Relaxed structures: amorphous Si69Ta18Sc13 oxynitride with 9% N

A learned potential made each cell by melting and quenching, and set its density. DFT then relaxed only the atoms.

A cell of the glass (N5O49Sc4Si19Ta5), relaxed in r2SCAN:
82
Lattice="10.6171 0 0 0 10.6171 0 0 0 10.6171" pbc="T T T"
O 0.529 9.029 0.093
O 4.385 1.875 0.274
O 1.979 4.06 0.323
O 8.067 6.837 0.27
Si 8.896 5.507 0.772
Si 10.164 10.032 0.865
O 10.498 5.701 1.023
O 0.239 0.831 1.11
O 7.568 2.528 1.052
O 4.483 7.933 1.43
Si 0.989 4.576 1.506
Si 3.925 2.316 1.792
O 4.185 3.973 1.846
O 0.123 3.283 1.897
O 8.23 4.849 2.065
O 9.604 9.316 2.204
Si 0.802 1.818 2.265
N 2.445 1.911 2.434
Si 7.689 3.344 2.44
O 1.949 5.133 2.699
O 4.935 1.639 2.893
Si 4.181 7.881 3.008
Si 3.525 4.837 3.072
O 2.717 8.593 3.179
O 8.631 2.476 3.407
O 4.214 6.282 3.377
O 6.469 3.651 3.497
N 0.337 1.295 3.807
Si 9.494 9.154 3.798
O 5.305 8.765 3.865
O 8.149 8.343 4.242
Si 9.427 1.512 4.383
O 3.731 3.809 4.357
O 0.289 8.681 4.416
O 8.775 10.571 4.383
Ta 5.288 2.582 4.546
Sc 2.204 1.583 4.637
Si 1.925 8.74 4.595
Ta 6.781 9.699 4.711
O 6.533 1.041 4.931
O 2.319 10.136 5.328
O 2.554 7.451 5.377
O 4.021 1.363 5.634
O 9.215 2.015 5.916
O 1.329 2.292 6.347
O 5.83 3.279 6.361
O 6.572 9.632 6.459
O 0.323 4.88 6.622
Si 3.149 7.331 6.897
Sc 6.52 1.308 7.139
Ta 10.406 3.02 7.051
O 3.95 8.748 7.147
Ta 3.487 10.599 7.102
O 4.159 6.076 7.168
O 8.501 4.041 7.484
Sc 5.477 4.678 7.684
Si 0.746 5.9 7.814
N 1.617 7.364 7.755
N 4.751 0.995 8.228
N 2.036 10.588 8.237
O 10.122 9.473 8.311
O 7.981 0.654 8.382
O 9.904 6.196 8.544
O 1.744 4.917 8.637
Si 8.639 5.177 8.558
O 7.196 6.024 8.555
O 10.159 2.452 8.779
Si 8.718 9.926 8.939
O 7.747 8.634 8.95
Ta 1.339 9.005 8.952
O 6.375 2.811 9.051
O 4.024 3.711 9.06
Si 4.853 2.223 9.39
Si 7.136 7.333 9.623
Si 2.854 4.697 9.761
O 5.584 7.572 9.831
Sc 8.31 2.29 9.85
O 3.017 8.497 9.898
O 8.697 4.489 10.077
O 3.628 5.995 10.308
Si 4.118 7.541 10.529
O 8.904 10.434 10.504

A cell of the glass (N5O49Sc4Si19Ta5), relaxed in r2SCAN:
82
Lattice="10.6171 0 0 0 10.6171 0 0 0 10.6171" pbc="T T T"
O 10.458 1.408 0.118
O 5.227 2.237 0.127
O 3.077 4.371 0.24
Sc 10.465 6.056 0.236
O 6.884 0.089 0.515
N 0.329 4.011 0.732
O 10.007 9.393 0.679
Si 3.561 9.548 0.953
Si 5.714 1.009 1.128
O 1.985 9.539 1.239
Si 10.465 2.524 1.391
Sc 8.57 0.051 1.452
O 4.328 0.263 1.49
Sc 4.541 4.239 1.55
O 6.594 4.164 1.598
O 8.784 2.299 1.657
Si 0.574 8.944 1.781
N 0.478 7.25 1.874
O 4.236 8.377 1.851
Si 7.419 3.036 2.322
O 6.407 1.725 2.437
O 4.19 5.822 2.727
N 0.684 2.033 2.825
O 3.297 3.34 2.824
O 8.069 9.6 3.061
O 0.378 9.839 3.145
O 0.322 4.954 3.426
Si 0.134 6.567 3.388
O 6.489 6.96 3.426
Ta 4.647 7.417 3.419
O 8.015 3.525 3.727
Ta 1.777 3.623 3.789
O 9.217 7.042 3.769
Ta 7.775 8.146 4.151
Ta 1.207 0.635 4.263
O 5.539 9.021 4.547
O 1.047 7.205 4.569
O 2.92 10.456 4.733
O 3.577 7.366 5.049
O 1.861 2.286 5.087
O 2.424 4.974 5.063
Si 8.188 3.8 5.275
Si 2.22 6.52 5.44
O 10.493 0.565 5.629
O 7.969 5.378 5.75
O 9.53 3.04 5.815
O 5.361 1.087 5.925
Ta 4.599 9.994 5.895
O 8.002 8.412 5.987
N 6.841 3.335 6.244
O 8.033 1.004 6.516
Si 9.573 1.564 6.545
Si 6.606 1.759 6.776
Si 6.924 4.883 6.953
O 1.744 6.692 6.983
O 5.489 5.611 7.217
O 6.056 9.523 7.181
O 3.374 9.631 7.337
Si 7.497 8.819 7.51
O 10.119 1.72 8.062
O 8.759 9.504 8.268
O 6.251 1.789 8.353
O 7.737 4.948 8.36
O 7.202 7.496 8.404
Si 1.886 6.482 8.562
O 4.532 3.769 8.715
Si 4.782 5.383 8.694
O 3.781 1.172 8.772
O 3.473 6.316 8.834
Si 3.011 10.348 8.76
N 1.333 10.564 8.949
Si 4.909 2.25 9.132
Si 0.607 1.439 9.243
O 1.156 5.168 9.224
Sc 10.422 9.196 9.256
O 1.669 2.642 9.355
Si 7.394 6.206 9.362
O 0.942 7.546 9.376
O 5.847 5.833 9.862
O 3.704 9.449 9.96
Si 1.653 3.967 10.276
O 8.589 6.392 10.41

A cell of the glass (N4O49Sc3Si19Ta5), relaxed in r2SCAN:
80
Lattice="10.5412 0 0 0 10.5412 0 0 0 10.5412" pbc="T T T"
O 1.72 2.873 0.132
O 5.925 1.868 0.635
O 5.478 10.094 0.759
O 4.984 6.936 1.206
Ta 10.413 7.63 1.195
O 3.526 1.181 1.635
O 8.481 7.197 1.622
Si 5.068 0.867 1.671
O 8 3.238 1.66
O 1.533 8.205 1.949
Sc 2.044 2.347 2.006
O 0.152 6.002 2.274
O 9.085 0.938 2.421
O 10.412 3.369 2.359
Si 9.039 2.551 2.69
Si 4.78 6.901 2.792
O 9.739 8.896 2.837
O 2.143 4.271 2.934
Si 0.515 4.701 3.114
O 5.63 0.942 3.189
O 4.431 5.422 3.309
O 3.751 8.014 3.291
O 6.234 7.24 3.421
Ta 8.009 7.717 3.356
Si 2.157 8.282 3.468
Si 9.067 10.239 3.484
O 1.234 1.56 3.589
O 7.612 9.554 3.774
O 4.131 2.953 4.035
Si 3.413 4.407 4.042
O 2.037 9.757 4.126
O 8.645 2.688 4.24
O 1.503 7.269 4.51
Si 1.056 0.391 4.629
O 0.145 4.746 4.653
N 9.889 0.019 4.911
O 8.572 6.713 4.864
Ta 5.108 1.527 4.951
O 2.871 4.868 5.444
O 5.304 10.249 5.547
O 6.627 2.246 5.743
Si 8.178 2.803 5.776
Sc 1.239 5.899 5.832
O 8.08 4.35 6.148
N 1.172 0.762 6.306
O 3.725 1.6 6.305
Si 8.46 5.906 6.284
Si 10.038 0.474 6.554
O 5.173 7.975 6.784
N 9.145 1.948 6.944
Si 4.791 9.515 6.885
Si 2.627 0.704 7.118
O 9.878 6.033 7.065
O 3.208 9.721 7.124
O 7.249 6.502 7.166
O 4.685 5.543 7.501
Si 5.747 6.766 7.674
O 9.776 9.942 7.784
O 1.891 5.742 7.904
O 5.473 10.194 8.218
O 0.588 3.2 8.385
Si 3.353 5.188 8.382
Si 9.609 2.501 8.527
O 3.201 3.586 8.522
O 2.378 1.176 8.655
Sc 0.068 5.336 8.787
O 6.954 1.965 9.03
Si 2.02 2.678 9.141
O 5.793 7.171 9.246
O 8.858 3.767 9.262
Si 9.527 10.159 9.401
O 9.788 1.244 9.552
Ta 6.315 0.318 9.727
O 7.924 9.961 9.718
O 3.65 5.787 9.864
O 0.064 6.582 10.203
N 6.149 4.773 10.417
Si 5.162 6.149 10.367
Ta 7.198 3.33 10.47
O 10.244 9.219 10.472

A cell of the glass (N5O49Sc4Si19Ta5), relaxed in r2SCAN:
82
Lattice="10.6171 0 0 0 10.6171 0 0 0 10.6171" pbc="T T T"
O 7.899 8.509 0.317
O 0.54 9.383 0.604
O 7.017 2.933 0.724
O 5.494 4.985 0.692
N 8.509 5.15 0.673
O 3.14 8.605 0.693
O 0.77 3.661 0.762
Si 3.96 4.448 0.903
O 7.874 0.464 0.955
O 3.755 2.853 1.012
Ta 10.322 5.291 1.059
N 5.238 0.824 1.151
Si 7.005 4.489 1.21
Si 6.753 1.536 1.449
O 10.498 7.138 1.507
Si 7.811 9.586 1.541
O 2.912 0.298 1.578
Si 10.506 8.682 1.899
Si 3.875 1.555 1.966
O 3.376 4.964 2.326
O 9.11 9.264 2.413
O 6.498 9.479 2.462
Sc 2.935 9.108 2.713
N 6.987 4.573 2.938
O 0.756 5.214 3.042
O 6.884 1.832 3.062
O 2.629 7.269 3.096
O 0.816 9.107 3.189
Si 2.315 5.721 3.274
O 6.303 7.196 3.385
O 3.747 1.881 3.505
Si 7.069 3.179 3.944
Si 7.21 5.972 3.933
Si 6.225 8.734 3.883
O 8.774 6.304 4.021
O 4.6 9.064 4.238
O 2.687 5.279 4.834
Si 0.723 8.782 4.843
O 8.365 3.225 4.882
O 5.737 3.451 4.933
Sc 10.258 5.538 4.955
N 7.202 9.211 5.13
O 2.262 9.341 5.103
Sc 3.657 2.924 5.165
O 0.605 7.245 5.18
O 6.618 5.791 5.456
O 10.193 9.676 5.541
Si 3.722 8.873 5.661
O 1.958 3.166 6.138
O 3.773 7.34 6.116
Si 5.959 4.519 6.2
Si 3.13 5.864 6.315
Ta 8.413 9.953 6.256
O 4.496 1.76 6.446
O 7.965 1.097 6.5
O 4.39 4.841 6.648
O 9.605 4.658 6.659
Ta 8.769 2.904 6.946
O 4.19 9.791 6.872
O 10.452 1.937 7.002
Si 1.38 2.276 7.338
O 6.938 3.895 7.266
Si 3.854 0.698 7.419
O 2.242 0.893 7.424
O 1.958 5.955 7.435
O 10.013 6.977 7.95
O 7.94 9.26 7.993
Si 0.847 6.617 8.505
Sc 8.919 5.329 8.612
O 8.883 3.329 8.732
O 1.553 3.02 8.797
O 4.55 0.783 8.91
O 7.189 6.535 8.859
O 1.593 7.865 9.214
Ta 7.055 8.268 9.288
N 0.423 5.434 9.71
O 2.437 10.291 9.659
O 5.366 8.945 9.762
Si 1.501 4.094 9.977
O 2.973 4.793 10.27
Si 1.841 8.968 10.337
Ta 4.207 10.351 10.436

A cell of the glass (N5O49Sc4Si19Ta5), relaxed in r2SCAN:
82
Lattice="10.6171 0 0 0 10.6171 0 0 0 10.6171" pbc="T T T"
O 6.149 5.071 0.056
O 4.179 3.23 0.592
O 9.836 0.829 0.699
O 1.976 5.571 0.743
Si 5.859 6.585 0.746
Si 5.708 3.618 0.846
O 2.609 8.227 0.806
Si 2.556 9.859 0.802
Si 0.44 5.063 0.883
Si 9.58 2.439 0.996
N 7.193 10.352 1.092
N 3.864 0.241 1.21
O 0.153 3.496 1.252
O 4.377 6.419 1.401
Si 2.804 6.764 1.482
Si 8.619 0.331 1.731
O 1.433 10.29 1.916
O 6.91 6.778 1.976
O 10.481 5.948 2.156
Sc 5.492 10.362 2.334
N 8.576 2.005 2.357
N 6.166 3.61 2.475
O 2.278 2.503 2.719
O 9.187 9.961 2.909
O 2.204 6.776 3.013
Ta 2.375 0.841 3.131
O 5.381 8.603 3.139
Si 7.265 2.587 3.217
Si 6.413 7.424 3.387
Si 0.674 6.478 3.487
O 6.472 1.182 3.839
O 4.086 0.386 4.009
O 0.032 7.878 4.084
O 5.826 6.158 4.233
O 7.692 8.022 4.239
Ta 9.239 9.031 4.522
O 1.241 0.754 4.72
O 7.434 3.465 4.671
Ta 5.792 4.346 4.744
O 0.52 5.434 4.701
Si 5.146 1.244 4.867
O 4.665 2.78 4.917
O 10.461 2.955 5.15
N 9.362 0.199 5.543
Si 0.004 1.396 5.568
Si 0.556 4.258 5.811
O 2.112 3.93 6.199
O 5.389 0.504 6.28
O 3.276 6.468 6.425
O 5.384 4.692 6.537
O 9.061 8.623 6.542
O 10.612 1.439 7.233
O 10.405 4.672 7.202
O 4.878 8.637 7.228
Ta 3.316 4.662 7.485
Si 4.666 10.25 7.463
Ta 9.452 10.543 7.547
O 3.051 10.552 7.469
Si 3.834 7.407 7.601
O 7.693 6.633 7.858
Si 8.868 7.694 7.902
O 0.483 9.696 8.004
O 10.311 7.041 8.223
O 7.273 3.567 8.254
Sc 6.385 5.297 8.363
O 2.622 8.163 8.405
Si 2.036 9.668 8.421
O 3.885 3.181 8.451
O 1.87 5.3 8.536
Si 0.267 5.551 8.507
O 4.488 6.184 8.517
O 8.112 1.004 8.625
O 8.543 9.029 8.834
O 5.283 0.059 8.909
Si 7.653 2.452 9.31
Sc 6.828 9.564 9.9
O 2.168 10.343 9.893
Sc 4.198 1.715 10.038
O 10.37 5.268 10.033
O 8.812 2.99 10.303
O 6.073 7.756 10.295
O 6.329 2.398 10.388

A cell of the glass (N5O49Sc4Si19Ta5), relaxed in r2SCAN:
82
Lattice="10.6171 0 0 0 10.6171 0 0 0 10.6171" pbc="T T T"
Si 3.56 5.947 0.042
O 8.598 2.193 0.068
O 5.586 4.05 0.208
Sc 8.442 6.427 0.274
O 10.368 6.573 0.434
O 1.198 8.834 0.395
Si 7.28 1.4 0.604
Ta 2.445 2.986 0.635
N 0.56 2.503 0.889
O 4.626 6.858 0.863
O 3.066 4.749 1.129
Si 0.266 9.926 1.126
O 7.663 10.563 1.117
O 3.856 1.842 1.2
O 7.502 7.886 1.174
O 7.86 4.821 1.293
Si 6.504 4.076 1.542
N 6.493 2.353 1.87
O 9.697 9.134 1.875
Si 8.076 9.198 1.883
N 1.015 0.25 2.369
Si 5.002 1.631 2.416
Si 4.954 6.71 2.432
Si 0.693 1.942 2.512
O 5.551 5.116 2.596
O 5.168 0.044 2.681
O 1.975 2.936 2.903
O 3.521 6.419 3.205
O 5.422 8.029 3.158
Sc 3.581 4.266 3.263
N 7.56 9.457 3.501
O 10.134 2.19 3.59
O 1.038 6.433 3.597
Si 5.872 9.541 3.644
O 4.464 2.493 3.688
O 2.23 8.756 3.682
Si 1.382 10.129 3.895
O 9.79 4.729 4.004
Si 2.353 7.213 4.092
O 9.198 7.381 4.112
Si 10.264 6.213 4.427
O 2.228 0.557 4.719
O 10.593 9.835 4.698
Si 9.965 3.314 4.762
Ta 8.895 9.106 4.993
O 5.35 9.819 5.141
O 3.23 4.402 5.159
Sc 2.659 2.313 5.273
O 2.744 6.961 5.625
O 8.668 3.08 5.684
O 0.669 3.187 5.734
O 0.04 6.26 5.983
O 7.734 10.266 6.028
Si 3.278 5.579 6.344
O 7.903 5.706 6.506
Si 6.217 9.93 6.536
O 9.027 8.172 6.635
O 4.79 5.802 6.782
O 2.425 2.213 7.18
Ta 8.228 3.996 7.312
O 6.122 8.548 7.315
O 5.606 0.54 7.416
O 2.176 5.031 7.424
Sc 6.441 6.659 7.53
Ta 9.699 6.685 7.629
Ta 1.157 3.424 7.769
O 7.489 2.329 7.981
N 9.892 4.585 7.969
Si 6.1 1.662 8.45
O 4.964 2.854 8.528
O 6.729 4.79 8.578
O 0.387 7.543 8.704
O 0.012 2.207 8.831
O 8.241 6.86 8.898
Si 5.376 4.238 9.24
O 4.244 5.398 9.311
O 2.247 3.354 9.513
O 6.278 1.136 9.97
O 2.281 6.717 10.208
Si 10.131 1.812 10.305
Si 0.843 7.427 10.273
O 10.303 0.221 10.543
